Tetragonal Mo4AlSn from first principles

This crystal was built from Ta4AlGe (I422; itself a constructed crystal) by replacing Ge by Sn, then replacing Ta by Mo.

Our DFT code relaxed the cell in r2SCAN, with our DFT code's soft PAW datasets, plane waves to 500 eV, Gaussian smearing of 0.1 eV. A copy was also relaxed with the hybrid HSE06 (our DFT code), PBEsol (our DFT code) and the machine-learned potential MACE-MPA-0.

Computing times, on virtual CPUs of a shared AMD EPYC server
Method | k-points | One run
r2SCAN (our DFT code) | 9×9×9 | 69 s on 1 CPU
r2SCAN (VASP) | 9×9×9 | not given
PBEsol (our DFT code) | 9×9×9 | 42 s on 1 CPU
r2SCAN+SOC (our DFT code) | 9×9×9 | 2.2 min on 1 CPU
MS1 (VASP) | 9×9×9 | not given
HSE06 (our DFT code) | 7×7×7 | 70 s on 4 CPUs
MACE-MPA-0 | n/a | under 1 s on 1 CPU
PBEsol+DMFT (w2dynamics) | 10×10×10 | not given
One run is the wall time to compute the 6-atom cell from scratch, at fixed geometry with those k-points, plus any analysis of its bands, orbitals and charges, which differs between methods. DMFT's k-points and times are for primitive cells, which can have fewer atoms, and one run covers its bands and all the iterations of its loop.

HSE06 tends to make a metal's bands too wide and its moments too large, so a GGA is often nearer to measurement. The density of states is a broadened average over interpolated bands, and can be 20% or more from the value at the Fermi level itself.

The crystal is tetragonal, I422 (No. 97), with a = 6.252 Å, c = 5.195 Å. Its sites are Al 2a (0, 0, 0); Sn 2b (0, 0, 1/2); Mo 8j (0.365, 0.135, 1/4).

Formation energy (eV/atom): r2SCAN gives 0.303, HSE06 gives 0.342, PBEsol gives 0.293, MACE-MPA-0 gives 0.256
Volume per atom (Å³): r2SCAN gives 16.92, HSE06 gives 16.72, PBEsol gives 16.60, MACE-MPA-0 gives 16.44
Bulk modulus (GPa): r2SCAN gives 171, PBEsol gives 175, MACE-MPA-0 gives 201
Density of states at E_F (states/eV per atom): r2SCAN gives 0.83, HSE06 gives 0.64, PBEsol gives 0.91
Shear modulus (GPa): r2SCAN gives 39, PBEsol gives 40, MACE-MPA-0 gives 35
Highest phonon at Γ (cm⁻¹): HSE06 gives 453, PBEsol gives 452, MACE-MPA-0 gives 337

It has no band gap in r2SCAN, and the states at the Fermi level are mainly Mo d. It has none in HSE06 either. Dynamical mean-field theory (PBEsol+DMFT in w2dynamics; U = 3.2 eV and J = 0.53 eV on Mo d) describes the paramagnet at 600 K. Such results depend on U and J. The paramagnet is a Fermi liquid. It has a mass enhancement of 1.2 and no large unscreened d moment.

At 0 K, PBEsol finds no imaginary vibration at the zone centre, though HSE06 finds it unstable against strain. In r2SCAN it is unstable against its elements.